Relaxed structures from a DFT study of perovskite SrTiO3 with 3 Ba for Sr in 4 formula units; lowest arrangement found, (001) film at +1% biaxial strain

They can include metastable forms, forms that only their symmetry keeps from distorting, and reference structures, such as a clean host or a free molecule. Many lattices were held, and may come from another functional. Learned potentials proposed many of the starting structures, and made any amorphous part.

A crystal, started in the perovskite structure (3 Ba, 12 O, 1 Sr and 4 Ti atoms), loosely relaxed in PBEsol while clamped as a (001) film:
20
Lattice="4.0053 4.0053 0 4.0053 -4.0053 0 -0.0072 -0.0113 -7.8437" pbc="T T T"
O 2.056 -2.035 -7.821
Ba 3.967 -0.008 -7.839
O 2.056 2.015 -7.829
O 4.065 -2.047 -5.898
Ti 5.92 -1.944 -5.903
O 6.042 -0.052 -5.89
O 2.012 -0.048 -5.897
O 4.062 1.99 -5.895
Ti 5.916 2.07 -5.911
O 2.037 -2.002 -3.899
Ba 3.972 -0.006 -3.918
Ba 7.973 -0.006 -3.918
O 2.037 1.993 -3.9
Ti 5.923 1.935 -1.955
Ti 5.919 -2.08 -1.946
O 4.065 -2.001 -1.917
O 2.012 0.038 -1.912
O 6.046 0.043 -1.92
O 4.068 2.04 -1.913
Sr 7.923 0.003 -0.001

A crystal, started in the perovskite structure (Ba3SrTi4O12), relaxed in PBEsol while clamped as a (001) film:
{"group": "Pmm2", "cell": {"a": 5.664, "b": 7.838, "c": 5.664}, "sites": [["Ba", "1a", 0, 0, 0.9896], ["Ba", "1c", 0.5, 0, 0.4905], ["Ba", "1d", 0.5, 0.5, 0.4905], ["O", "1a", 0, 0, 0.5053], ["O", "1b", 0, 0.5, 0.5142], ["O", "1c", 0.5, 0, 0.0067], ["O", "1d", 0.5, 0.5, 0.0069], ["O", "4i", 0.244, 0.2538, 0.256], ["O", "4i", 0.2525, 0.2536, 0.7601], ["Sr", "1b", 0, 0.5, 0.9799], ["Ti", "2g", 0, 0.2522, 0.4763], ["Ti", "2h", 0.5, 0.2522, 0.9781]]}

A crystal, started in the perovskite structure (Ba3SrTi4O12), relaxed in r2SCAN+rVV10 while clamped as a (001) film:
{"group": "Pmm2", "cell": {"a": 5.682, "b": 7.859, "c": 5.682}, "sites": [["Ba", "1a", 0, 0, 0.4911], ["Ba", "1b", 0, 0.5, 0.4909], ["Ba", "1d", 0.5, 0.5, 0.9901], ["O", "1a", 0, 0, 0.0064], ["O", "1b", 0, 0.5, 0.0061], ["O", "1c", 0.5, 0, 0.5133], ["O", "1d", 0.5, 0.5, 0.5046], ["O", "4i", 0.2469, 0.2461, 0.7605], ["O", "4i", 0.257, 0.2458, 0.256], ["Sr", "1c", 0.5, 0, 0.9818], ["Ti", "2g", 0, 0.2476, 0.9775], ["Ti", "2h", 0.5, 0.2475, 0.4758]]}

A crystal, started in the perovskite structure (Ba3SrTi4O12), relaxed in LDA while clamped as a (001) film:
{"group": "Pmm2", "cell": {"a": 5.606, "b": 7.777, "c": 5.606}, "sites": [["Ba", "1a", 0, 0, 0.4918], ["Ba", "1b", 0, 0.5, 0.4919], ["Ba", "1d", 0.5, 0.5, 0.9912], ["O", "1a", 0, 0, 0.0054], ["O", "1b", 0, 0.5, 0.0055], ["O", "1c", 0.5, 0, 0.5126], ["O", "1d", 0.5, 0.5, 0.5042], ["O", "4i", 0.2488, 0.2464, 0.7582], ["O", "4i", 0.2549, 0.246, 0.254], ["Sr", "1c", 0.5, 0, 0.9826], ["Ti", "2g", 0, 0.2478, 0.9815], ["Ti", "2h", 0.5, 0.2477, 0.48]]}
